Relaxed structures from a DFT study of Cu at the Σ9 (221)[1-10] symmetric tilt grain boundary in fcc Ir

They can include metastable forms and reference structures, such as a clean host or a free molecule. Learned potentials proposed many of the starting structures, and made any amorphous part.

A periodic cell (CuIr151), relaxed in r2SCAN with the first 24 atoms held:
152
Lattice="5.4376 8.1564 0 -5.4376 8.1564 0 0 0 24.9579" pbc="T T T"
Ir -3.399 6.175 0.545
Ir -0.68 6.175 0.545
Ir 2.039 6.175 0.545
Ir -0.68 14.331 0.545
Ir -4.758 8.354 1.165
Ir -2.039 8.355 1.165
Ir 0.68 8.355 1.165
Ir 3.399 8.355 1.165
Ir -0.68 2.534 1.722
Ir -3.399 10.689 1.722
Ir -0.68 10.69 1.722
Ir 2.039 10.69 1.722
Ir -2.039 6.612 23.236
Ir 0.68 6.612 23.236
Ir 3.399 6.612 23.236
Ir 0.68 14.768 23.236
Ir -0.68 4.277 23.792
Ir 2.039 4.277 23.792
Ir -0.68 12.433 23.792
Ir 2.039 12.433 23.792
Ir 0.68 2.096 24.413
Ir -2.039 10.253 24.413
Ir 0.68 10.253 24.413
Ir 3.399 10.253 24.413
Ir -2.039 4.756 2.404
Ir 0.68 4.758 2.405
Ir -2.04 12.912 2.404
Ir 0.68 12.914 2.405
Ir -3.396 7.022 3.057
Ir -0.681 7.023 3.058
Ir 2.04 7.021 3.056
Ir -0.68 15.178 3.056
Ir 0.68 1.141 3.677
Ir -2.039 9.297 3.69
Ir 0.679 9.297 3.677
Ir 3.399 9.296 3.68
Ir -0.679 3.395 4.306
Ir 2.037 3.395 4.304
Ir -0.679 11.552 4.304
Ir 2.038 11.552 4.307
Ir -2.04 5.661 4.977
Ir 0.679 5.665 4.974
Ir 3.398 5.663 4.978
Ir 0.679 13.821 4.974
Ir -3.404 7.942 5.613
Ir -0.674 7.942 5.612
Ir 2.04 7.95 5.601
Ir 4.758 7.95 5.602
Ir 0.682 2.039 6.242
Ir -2.039 10.189 6.238
Ir 0.678 10.196 6.243
Ir 3.398 10.195 6.241
Ir -0.678 4.284 6.878
Ir 2.044 4.282 6.882
Ir -0.685 12.439 6.882
Ir 2.037 12.441 6.878
Ir -2.038 6.57 7.509
Ir 0.683 6.567 7.505
Ir 3.4 6.566 7.508
Ir 0.678 14.724 7.505
Ir -3.401 8.839 8.184
Ir -0.677 8.838 8.184
Ir 2.04 8.838 8.175
Ir 4.757 8.839 8.176
Ir 0.688 2.942 8.812
Ir -2.039 11.09 8.796
Ir 0.671 11.099 8.812
Ir 3.399 11.094 8.804
Ir -3.4 5.214 9.426
Ir -0.678 5.214 9.426
Ir 2.041 5.216 9.421
Ir -0.682 13.372 9.422
Ir -4.753 7.481 10.086
Ir -2.039 7.479 10.074
Ir 0.676 7.481 10.085
Ir 3.398 7.462 10.08
Ir -0.673 1.54 10.758
Ir -3.4 9.713 10.764
Ir -0.677 9.712 10.766
Ir 2.033 9.696 10.759
Ir -2.039 3.883 11.318
Ir 0.676 3.884 11.314
Cu -2.04 12.007 11.312
Ir 0.684 12.039 11.313
Ir 2.077 6.038 11.935
Ir -3.398 6.059 11.931
Ir -0.682 6.06 11.93
Ir -0.719 14.194 11.936
Ir 0.683 1.98 13.021
Ir -2.039 10.113 12.994
Ir 0.678 10.138 13.021
Ir 3.399 10.134 13.019
Ir -3.407 7.952 13.641
Ir -0.673 7.952 13.64
Ir 2.039 7.958 13.639
Ir 4.757 7.959 13.639
Ir -2.041 5.619 14.194
Ir 0.679 5.623 14.191
Ir 3.395 5.626 14.208
Ir 0.676 13.779 14.19
Ir -0.68 3.398 14.879
Ir 2.045 3.397 14.868
Ir -0.689 11.553 14.868
Ir 2.037 11.555 14.878
Ir 0.682 1.136 15.536
Ir -2.04 9.287 15.53
Ir 0.675 9.293 15.535
Ir 3.397 9.283 15.518
Ir -3.399 7.012 16.153
Ir -0.68 7.013 16.154
Ir 2.037 7.015 16.156
Ir -0.679 15.172 16.155
Ir -2.04 4.757 16.78
Ir 0.681 4.757 16.776
Ir -2.039 12.914 16.779
Ir 0.678 12.913 16.776
Ir -0.681 2.489 17.449
Ir -0.68 10.648 17.45
Ir 2.041 10.646 17.449
Ir -3.399 10.648 17.451
Ir -4.759 8.362 18.079
Ir -2.04 8.361 18.074
Ir 0.679 8.362 18.078
Ir 3.397 8.362 18.078
Ir -3.4 6.115 18.715
Ir -0.679 6.115 18.715
Ir 2.039 6.116 18.715
Ir -0.68 14.272 18.715
Ir -2.039 3.87 19.352
Ir 0.68 3.871 19.352
Ir -2.039 12.027 19.354
Ir 0.679 12.028 19.352
Ir -0.68 1.585 19.979
Ir -3.398 9.742 19.979
Ir -0.681 9.742 19.979
Ir 2.039 9.742 19.979
Ir -4.758 7.474 20.651
Ir -2.04 7.473 20.65
Ir 0.679 7.474 20.651
Ir 3.398 7.474 20.651
Ir -3.399 5.218 21.277
Ir -0.681 5.218 21.277
Ir 2.038 5.218 21.277
Ir -0.68 13.375 21.278
Ir 0.68 2.943 21.9
Ir -2.039 11.1 21.901
Ir 0.68 11.1 21.899
Ir 3.399 11.1 21.899
Ir -3.398 8.835 22.552
Ir -0.679 8.835 22.552
Ir 2.04 8.836 22.553
Ir 4.759 8.835 22.552

A periodic cell (CuIr151), relaxed in r2SCAN with the first 24 atoms held:
152
Lattice="5.4376 8.1564 0 -5.4376 8.1564 0 0 0 24.9579" pbc="T T T"
Ir -3.399 6.175 0.545
Ir -0.68 6.175 0.545
Ir 2.039 6.175 0.545
Ir -0.68 14.331 0.545
Ir -4.758 8.354 1.165
Ir -2.039 8.355 1.165
Ir 0.68 8.355 1.165
Ir 3.399 8.355 1.165
Ir -0.68 2.534 1.722
Ir -3.399 10.689 1.722
Ir -0.68 10.69 1.722
Ir 2.039 10.69 1.722
Ir -2.039 6.612 23.236
Ir 0.68 6.612 23.236
Ir 3.399 6.612 23.236
Ir 0.68 14.768 23.236
Ir -0.68 4.277 23.792
Ir 2.039 4.277 23.792
Ir -0.68 12.433 23.792
Ir 2.039 12.433 23.792
Ir 0.68 2.096 24.413
Ir -2.039 10.253 24.413
Ir 0.68 10.253 24.413
Ir 3.399 10.253 24.413
Ir -2.04 4.755 2.403
Ir 0.68 4.755 2.403
Ir -2.04 12.913 2.404
Ir 0.679 12.913 2.403
Ir -3.397 7.021 3.055
Ir -0.68 7.019 3.056
Ir 2.038 7.021 3.055
Ir -0.68 15.177 3.058
Ir 0.679 1.142 3.677
Ir -2.042 9.292 3.683
Ir 0.682 9.291 3.683
Ir 3.399 9.299 3.676
Ir -0.681 3.396 4.305
Ir 2.039 3.398 4.309
Ir -0.681 11.553 4.308
Ir 2.037 11.555 4.308
Ir -2.042 5.663 4.978
Ir 0.679 5.663 4.977
Ir 3.401 5.666 4.979
Ir 0.676 13.823 4.979
Ir -3.397 7.947 5.601
Ir 2.038 7.949 5.602
Ir -0.679 7.95 5.604
Ir 4.758 7.952 5.601
Ir 0.68 2.04 6.243
Ir -2.037 10.197 6.242
Ir 0.677 10.197 6.24
Ir 3.397 10.196 6.242
Ir -0.68 4.284 6.879
Ir 2.05 4.287 6.884
Ir -0.68 12.442 6.883
Ir 2.027 12.443 6.884
Ir -2.04 6.568 7.505
Ir 0.683 6.568 7.505
Ir 3.393 6.584 7.503
Ir 0.687 14.74 7.503
Ir -3.397 8.84 8.172
Ir -0.68 8.838 8.173
Ir 2.036 8.84 8.171
Ir 4.757 8.825 8.175
Ir 0.684 2.932 8.81
Ir -2.037 11.099 8.807
Ir 0.676 11.097 8.807
Ir 3.393 11.088 8.809
Ir -3.396 5.208 9.421
Ir -0.681 5.211 9.422
Ir 2.034 5.207 9.422
Cu -0.68 13.39 9.366
Ir -4.756 7.468 10.08
Ir -2.043 7.478 10.07
Ir 0.682 7.479 10.071
Ir 3.396 7.468 10.081
Ir -0.68 9.714 10.746
Ir -0.68 1.538 10.758
Ir -3.406 9.692 10.755
Ir 2.046 9.69 10.756
Ir -2.038 3.879 11.318
Ir 0.675 3.88 11.319
Ir -2.008 12.052 11.305
Ir 0.646 12.052 11.305
Ir -3.404 6.052 11.926
Ir -0.681 6.061 11.93
Ir 2.042 6.052 11.926
Ir -0.681 14.225 11.878
Ir 0.68 1.981 13.021
Ir -2.045 10.143 13.012
Ir 0.686 10.143 13.012
Ir 3.4 10.138 13.021
Ir 4.758 7.944 13.643
Ir -3.403 7.954 13.639
Ir -0.68 7.976 13.626
Ir 2.043 7.955 13.639
Ir -2.041 5.622 14.192
Ir 0.676 5.624 14.193
Ir 3.399 5.621 14.194
Ir 0.674 13.778 14.196
Ir -0.681 3.399 14.876
Ir 2.036 3.399 14.88
Ir -0.681 11.553 14.874
Ir 2.039 11.556 14.879
Ir 0.677 1.132 15.53
Ir -2.043 9.291 15.526
Ir 0.682 9.291 15.526
Ir 3.4 9.288 15.53
Ir -0.68 7.017 16.148
Ir -3.398 7.015 16.151
Ir 2.038 7.015 16.151
Ir -0.68 15.168 16.151
Ir -2.04 4.76 16.778
Ir 0.68 4.76 16.778
Ir -2.04 12.915 16.779
Ir 0.679 12.915 16.779
Ir -0.68 2.491 17.45
Ir -0.68 10.648 17.448
Ir -3.399 10.647 17.45
Ir 2.039 10.647 17.45
Ir -4.759 8.362 18.078
Ir -2.04 8.363 18.075
Ir 0.679 8.364 18.075
Ir 3.398 8.362 18.078
Ir -3.399 6.117 18.715
Ir -0.68 6.118 18.713
Ir 2.038 6.117 18.715
Ir -0.68 14.273 18.716
Ir -2.039 3.872 19.352
Ir 0.679 3.872 19.352
Ir -2.04 12.028 19.352
Ir 0.68 12.028 19.352
Ir -0.68 1.586 19.979
Ir -3.399 9.742 19.979
Ir -0.68 9.743 19.978
Ir 2.039 9.742 19.979
Ir -4.759 7.475 20.651
Ir -2.04 7.475 20.65
Ir 0.68 7.475 20.65
Ir 3.398 7.475 20.651
Ir -3.399 5.219 21.277
Ir -0.68 5.219 21.276
Ir 2.038 5.219 21.277
Ir -0.68 13.375 21.277
Ir 0.68 2.944 21.9
Ir -2.039 11.101 21.9
Ir 0.68 11.101 21.9
Ir 3.399 11.1 21.9
Ir -3.398 8.835 22.552
Ir -0.679 8.836 22.552
Ir 2.04 8.836 22.552
Ir 4.759 8.836 22.552

A periodic cell (CuIr151), relaxed in r2SCAN with the first 24 atoms held:
152
Lattice="5.4376 8.1564 0 -5.4376 8.1564 0 0 0 24.9579" pbc="T T T"
Ir -3.399 6.175 0.545
Ir -0.68 6.175 0.545
Ir 2.039 6.175 0.545
Ir -0.68 14.331 0.545
Ir -4.758 8.354 1.165
Ir -2.039 8.355 1.165
Ir 0.68 8.355 1.165
Ir 3.399 8.355 1.165
Ir -0.68 2.534 1.722
Ir -3.399 10.689 1.722
Ir -0.68 10.69 1.722
Ir 2.039 10.69 1.722
Ir -2.039 6.612 23.236
Ir 0.68 6.612 23.236
Ir 3.399 6.612 23.236
Ir 0.68 14.768 23.236
Ir -0.68 4.277 23.792
Ir 2.039 4.277 23.792
Ir -0.68 12.433 23.792
Ir 2.039 12.433 23.792
Ir 0.68 2.096 24.413
Ir -2.039 10.253 24.413
Ir 0.68 10.253 24.413
Ir 3.399 10.253 24.413
Ir -2.04 4.753 2.402
Ir 0.68 4.754 2.399
Ir -2.04 12.912 2.403
Ir 0.68 12.91 2.399
Ir -3.406 7.014 3.061
Ir -0.672 7.013 3.061
Ir 2.039 7.022 3.054
Ir -0.679 15.177 3.055
Ir 0.68 1.14 3.679
Ir -2.039 9.295 3.682
Ir 0.679 9.297 3.678
Ir 3.398 9.294 3.678
Ir -0.679 3.393 4.306
Ir 2.04 3.395 4.305
Ir 2.038 11.549 4.307
Ir -0.681 11.552 4.305
Ir -2.04 5.663 4.975
Ir 0.678 5.659 4.975
Ir 3.398 5.657 4.975
Ir 0.68 13.815 4.974
Ir -3.395 7.947 5.602
Ir -0.682 7.948 5.601
Ir 2.038 7.946 5.603
Ir 4.758 7.946 5.604
Ir 0.692 2.039 6.247
Ir -2.039 10.196 6.239
Ir 0.667 10.195 6.247
Ir 3.398 10.189 6.24
Ir -0.677 4.278 6.877
Ir 2.032 4.29 6.877
Ir -0.672 12.448 6.876
Ir 2.037 12.435 6.876
Ir -2.038 6.568 7.504
Ir 0.679 6.564 7.501
Ir 3.399 6.55 7.505
Ir 0.682 14.721 7.502
Ir -3.398 8.835 8.171
Ir -0.681 8.834 8.17
Ir 2.035 8.828 8.175
Ir 4.762 8.828 8.175
Ir 0.674 2.925 8.806
Cu -2.039 11.078 8.801
Ir 0.683 11.082 8.806
Ir 3.398 11.087 8.799
Ir -3.402 5.209 9.418
Ir -0.678 5.209 9.418
Ir 2.038 5.199 9.418
Ir -0.68 13.354 9.418
Ir -4.761 7.467 10.073
Ir -2.039 7.486 10.071
Ir 0.682 7.466 10.073
Ir 3.398 7.469 10.073
Ir -0.68 1.531 10.762
Ir -3.399 9.684 10.761
Ir -0.681 9.685 10.759
Ir 2.038 9.688 10.761
Ir -2.04 3.875 11.304
Ir 0.691 3.872 11.298
Ir -2.039 12.043 11.311
Ir 0.669 12.027 11.297
Ir -3.4 6.05 11.931
Ir -0.68 6.05 11.93
Ir 2.04 6.053 11.931
Ir -0.681 14.21 11.931
Ir 0.683 1.986 13.022
Ir -2.038 10.141 13.004
Ir 0.678 10.143 13.021
Ir 3.4 10.143 13.022
Ir -3.398 7.959 13.635
Ir -0.68 7.959 13.635
Ir 2.039 7.964 13.635
Ir 4.758 7.964 13.635
Ir -2.042 5.624 14.197
Ir 0.676 5.627 14.199
Ir 3.396 5.626 14.2
Ir 0.678 13.783 14.199
Ir -0.679 3.401 14.878
Ir 2.038 3.404 14.88
Ir -0.681 11.561 14.88
Ir 2.036 11.557 14.877
Ir 0.68 1.136 15.53
Ir -2.04 9.295 15.522
Ir 0.677 9.293 15.53
Ir 3.398 9.292 15.53
Ir -3.398 7.019 16.153
Ir -0.681 7.019 16.153
Ir 2.039 7.018 16.153
Ir -0.68 15.175 16.153
Ir -2.039 4.761 16.78
Ir 0.679 4.763 16.78
Ir -2.039 12.918 16.782
Ir 0.68 12.919 16.78
Ir -0.68 2.493 17.451
Ir -3.399 10.65 17.451
Ir -0.68 10.65 17.451
Ir 2.039 10.65 17.451
Ir -4.759 8.364 18.078
Ir -2.04 8.366 18.076
Ir 0.679 8.364 18.078
Ir 3.398 8.364 18.078
Ir -3.399 6.119 18.715
Ir -0.68 6.119 18.715
Ir 2.039 6.119 18.716
Ir -0.68 14.275 18.716
Ir -2.039 3.873 19.353
Ir 0.679 3.873 19.353
Ir -2.039 12.029 19.352
Ir 0.68 12.029 19.353
Ir -0.68 1.587 19.98
Ir -3.399 9.744 19.98
Ir -0.68 9.744 19.98
Ir 2.039 9.744 19.98
Ir -4.758 7.476 20.651
Ir -2.04 7.477 20.651
Ir 0.679 7.476 20.651
Ir 3.398 7.476 20.652
Ir -3.399 5.22 21.278
Ir -0.681 5.22 21.278
Ir 2.038 5.22 21.278
Ir -0.68 13.376 21.278
Ir 0.68 2.945 21.901
Ir -2.039 11.101 21.9
Ir 0.681 11.101 21.9
Ir 3.399 11.101 21.9
Ir -3.398 8.837 22.553
Ir -0.679 8.837 22.553
Ir 2.04 8.836 22.552
Ir 4.759 8.836 22.552

A periodic cell (CuIr151), relaxed in r2SCAN with the first 24 atoms held:
152
Lattice="5.4376 8.1564 0 -5.4376 8.1564 0 0 0 24.9579" pbc="T T T"
Ir -3.399 6.175 0.545
Ir -0.68 6.175 0.545
Ir 2.039 6.175 0.545
Ir -0.68 14.331 0.545
Ir -4.758 8.354 1.165
Ir -2.039 8.355 1.165
Ir 0.68 8.355 1.165
Ir 3.399 8.355 1.165
Ir -0.68 2.534 1.722
Ir -3.399 10.689 1.722
Ir -0.68 10.69 1.722
Ir 2.039 10.69 1.722
Ir -2.039 6.612 23.236
Ir 0.68 6.612 23.236
Ir 3.399 6.612 23.236
Ir 0.68 14.768 23.236
Ir -0.68 4.277 23.792
Ir 2.039 4.277 23.792
Ir -0.68 12.433 23.792
Ir 2.039 12.433 23.792
Ir 0.68 2.096 24.413
Ir -2.039 10.253 24.413
Ir 0.68 10.253 24.413
Ir 3.399 10.253 24.413
Ir -2.039 4.755 2.403
Ir 0.679 4.756 2.403
Ir -2.039 12.911 2.404
Ir 0.679 12.911 2.403
Ir -3.397 7.019 3.058
Ir -0.679 7.02 3.069
Ir 2.039 7.019 3.057
Ir -0.68 15.177 3.055
Ir 0.68 1.138 3.678
Ir -2.039 9.295 3.677
Ir 0.68 9.295 3.677
Ir 3.398 9.294 3.677
Ir -0.68 3.391 4.305
Ir 2.038 3.392 4.302
Ir -0.68 11.548 4.31
Ir 2.039 11.549 4.302
Ir -2.044 5.654 4.982
Ir 0.682 5.654 4.982
Ir 3.399 5.66 4.975
Ir 0.678 13.816 4.974
Ir -3.4 7.945 5.605
Ir -0.68 7.946 5.604
Ir 2.041 7.945 5.605
Ir 4.758 7.944 5.602
Ir 0.68 2.033 6.24
Ir -2.038 10.191 6.245
Ir 0.679 10.191 6.245
Ir 3.399 10.189 6.24
Ir -0.679 4.277 6.88
Ir 2.035 4.28 6.875
Ir -0.68 12.433 6.879
Ir 2.042 12.436 6.875
Ir -2.037 6.566 7.506
Ir 0.68 6.566 7.506
Ir 3.4 6.562 7.504
Ir 0.68 14.719 7.504
Ir -3.389 8.835 8.183
Ir -0.68 8.832 8.166
Ir 2.029 8.835 8.182
Ir 4.758 8.83 8.174
Ir 0.683 2.926 8.804
Ir -2.042 11.085 8.809
Ir 0.682 11.085 8.81
Ir 3.396 11.083 8.803
Ir -3.398 5.207 9.425
Ir -0.681 5.208 9.422
Ir 2.038 5.206 9.425
Ir -0.68 13.34 9.419
Ir -4.757 7.463 10.073
Ir -2.044 7.469 10.068
Ir 0.685 7.469 10.068
Ir 3.398 7.463 10.074
Ir -0.679 1.52 10.77
Ir -3.41 9.676 10.762
Cu -0.68 9.663 10.765
Ir 2.052 9.676 10.761
Ir -2.042 3.875 11.311
Ir 0.681 3.875 11.31
Ir -2.037 12.018 11.314
Ir 0.676 12.016 11.313
Ir -3.412 6.034 11.94
Ir 2.05 6.034 11.941
Ir -0.68 6.067 11.927
Ir -0.68 14.201 11.938
Ir 0.682 1.995 13.026
Ir -2.037 10.163 13.019
Ir 0.68 10.163 13.019
Ir 3.4 10.151 13.025
Ir -3.393 7.974 13.619
Ir -0.68 7.977 13.639
Ir 2.033 7.975 13.618
Ir 4.757 7.968 13.633
Ir -2.039 5.636 14.2
Ir 0.675 5.637 14.201
Ir 3.398 5.635 14.208
Ir 0.677 13.793 14.208
Ir -0.68 3.408 14.882
Ir 2.038 3.407 14.88
Ir -0.681 11.559 14.871
Ir 2.039 11.563 14.88
Ir 0.681 1.137 15.529
Ir -2.037 9.294 15.531
Ir 0.677 9.294 15.531
Ir 3.395 9.293 15.53
Ir -3.397 7.025 16.151
Ir -0.68 7.021 16.159
Ir 2.038 7.025 16.15
Ir -0.68 15.179 16.154
Ir -2.042 4.763 16.775
Ir 0.683 4.762 16.775
Ir -2.039 12.924 16.784
Ir 0.679 12.923 16.784
Ir -0.68 10.653 17.448
Ir -0.68 2.494 17.45
Ir -3.398 10.653 17.452
Ir 2.039 10.653 17.452
Ir -4.758 8.367 18.08
Ir -2.039 8.367 18.082
Ir 0.679 8.367 18.082
Ir 3.397 8.367 18.079
Ir -3.398 6.121 18.715
Ir -0.68 6.122 18.716
Ir 2.038 6.121 18.715
Ir -0.68 14.278 18.717
Ir -2.038 3.875 19.352
Ir 0.679 3.875 19.352
Ir -2.039 12.031 19.354
Ir 0.68 12.031 19.353
Ir -0.68 1.59 19.98
Ir -3.399 9.747 19.98
Ir -0.68 9.746 19.981
Ir 2.039 9.747 19.98
Ir -4.759 7.478 20.652
Ir -2.041 7.478 20.652
Ir 0.681 7.478 20.652
Ir 3.399 7.478 20.652
Ir -3.399 5.222 21.278
Ir -0.68 5.221 21.276
Ir 2.038 5.222 21.278
Ir -0.68 13.378 21.278
Ir 0.68 2.946 21.901
Ir -2.039 11.103 21.901
Ir 0.681 11.102 21.901
Ir 3.399 11.103 21.901
Ir -3.398 8.837 22.552
Ir -0.679 8.838 22.553
Ir 2.04 8.838 22.552
Ir 4.759 8.837 22.553

A periodic cell (CuIr151), relaxed in r2SCAN with the first 24 atoms held:
152
Lattice="5.4376 8.1564 0 -5.4376 8.1564 0 0 0 24.9579" pbc="T T T"
Ir -3.399 6.175 0.545
Ir -0.68 6.175 0.545
Ir 2.039 6.175 0.545
Ir -0.68 14.331 0.545
Ir -4.758 8.354 1.165
Ir -2.039 8.355 1.165
Ir 0.68 8.355 1.165
Ir 3.399 8.355 1.165
Ir -0.68 2.534 1.722
Ir -3.399 10.689 1.722
Ir -0.68 10.69 1.722
Ir 2.039 10.69 1.722
Ir -2.039 6.612 23.236
Ir 0.68 6.612 23.236
Ir 3.399 6.612 23.236
Ir 0.68 14.768 23.236
Ir -0.68 4.277 23.792
Ir 2.039 4.277 23.792
Ir -0.68 12.433 23.792
Ir 2.039 12.433 23.792
Ir 0.68 2.096 24.413
Ir -2.039 10.253 24.413
Ir 0.68 10.253 24.413
Ir 3.399 10.253 24.413
Ir -2.039 4.755 2.405
Ir 0.679 4.755 2.406
Ir -2.039 12.916 2.417
Ir 0.68 12.912 2.405
Ir -3.399 7.021 3.056
Ir -0.679 7.021 3.056
Ir 2.038 7.021 3.055
Ir -0.679 15.178 3.055
Ir 0.679 1.139 3.676
Ir -2.039 9.295 3.678
Ir 0.68 9.296 3.676
Ir 3.398 9.294 3.682
Ir -0.681 3.394 4.306
Ir 2.032 3.387 4.312
Ir -0.673 11.543 4.312
Ir 2.04 11.551 4.306
Ir -2.04 5.663 4.976
Ir 0.679 5.666 4.978
Ir 3.398 5.659 4.967
Ir 0.678 13.823 4.978
Ir -3.399 7.948 5.606
Ir -0.679 7.948 5.605
Ir 2.043 7.947 5.609
Ir 4.755 7.947 5.608
Ir 0.676 2.031 6.247
Ir -2.039 10.198 6.238
Ir 0.684 10.188 6.246
Ir 3.399 10.192 6.241
Ir -0.68 4.283 6.878
Ir 2.041 4.286 6.879
Ir -0.681 12.443 6.879
Ir 2.039 12.439 6.878
Ir -2.038 6.565 7.504
Ir 0.687 6.573 7.513
Ir 3.398 6.563 7.502
Ir 0.672 14.729 7.513
Ir -3.399 8.839 8.173
Ir -0.679 8.84 8.173
Ir 2.039 8.832 8.189
Ir 4.759 8.834 8.188
Ir 0.683 2.941 8.801
Ir -2.039 11.091 8.802
Ir 0.676 11.097 8.8
Ir 3.398 11.074 8.809
Ir -3.401 5.207 9.425
Ir -0.678 5.208 9.425
Ir 2.042 5.224 9.42
Ir -0.683 13.38 9.421
Ir -4.729 7.473 10.073
Ir -2.039 7.477 10.077
Ir 0.651 7.473 10.073
Cu 3.399 7.488 10.125
Ir -0.681 1.556 10.753
Ir -3.402 9.697 10.758
Ir -0.674 9.699 10.757
Ir 2.041 9.712 10.755
Ir -2.039 3.884 11.316
Ir 0.68 3.87 11.311
Ir 0.679 12.027 11.311
Ir -2.039 12.054 11.308
Ir 2.035 6.048 11.927
Ir -3.405 6.057 11.934
Ir -0.673 6.057 11.935
Ir -0.676 14.206 11.927
Ir 0.681 1.977 13.024
Ir -2.038 10.14 13.016
Ir 0.68 10.134 13.025
Ir 3.4 10.133 13.014
Ir -3.4 7.961 13.637
Ir -0.68 7.961 13.637
Ir 2.039 7.958 13.633
Ir 4.757 7.957 13.633
Ir -2.041 5.622 14.201
Ir 0.684 5.623 14.193
Ir 3.397 5.62 14.188
Ir 0.672 13.78 14.193
Ir -0.682 3.398 14.878
Ir 2.037 3.399 14.878
Ir -0.681 11.555 14.878
Ir 2.038 11.554 14.878
Ir 0.678 1.135 15.534
Ir -2.04 9.29 15.529
Ir 0.679 9.29 15.534
Ir 3.398 9.291 15.528
Ir -0.678 7.013 16.15
Ir -3.401 7.013 16.151
Ir 2.039 7.018 16.152
Ir -0.681 15.175 16.152
Ir -2.039 4.759 16.779
Ir 0.679 4.76 16.778
Ir -2.039 12.917 16.777
Ir 0.68 12.916 16.778
Ir -0.68 2.491 17.452
Ir -3.398 10.648 17.451
Ir -0.68 10.648 17.451
Ir 2.039 10.648 17.452
Ir -4.758 8.362 18.078
Ir -2.04 8.362 18.076
Ir 0.679 8.362 18.078
Ir 3.398 8.362 18.078
Ir -3.399 6.117 18.715
Ir -0.68 6.117 18.715
Ir 2.039 6.117 18.715
Ir -0.68 14.273 18.715
Ir -2.039 3.871 19.353
Ir 0.679 3.872 19.352
Ir -2.039 12.027 19.351
Ir 0.679 12.028 19.352
Ir -0.68 1.586 19.98
Ir -3.399 9.742 19.979
Ir -0.68 9.742 19.979
Ir 2.039 9.742 19.98
Ir -4.759 7.475 20.651
Ir -2.04 7.475 20.651
Ir 0.679 7.475 20.651
Ir 3.398 7.475 20.651
Ir -3.399 5.219 21.277
Ir -0.68 5.219 21.277
Ir 2.038 5.219 21.277
Ir -0.68 13.375 21.277
Ir 0.68 2.944 21.9
Ir -2.039 11.101 21.9
Ir 0.68 11.1 21.9
Ir 3.399 11.1 21.901
Ir -3.398 8.835 22.552
Ir -0.679 8.836 22.552
Ir 2.04 8.836 22.553
Ir 4.759 8.835 22.552
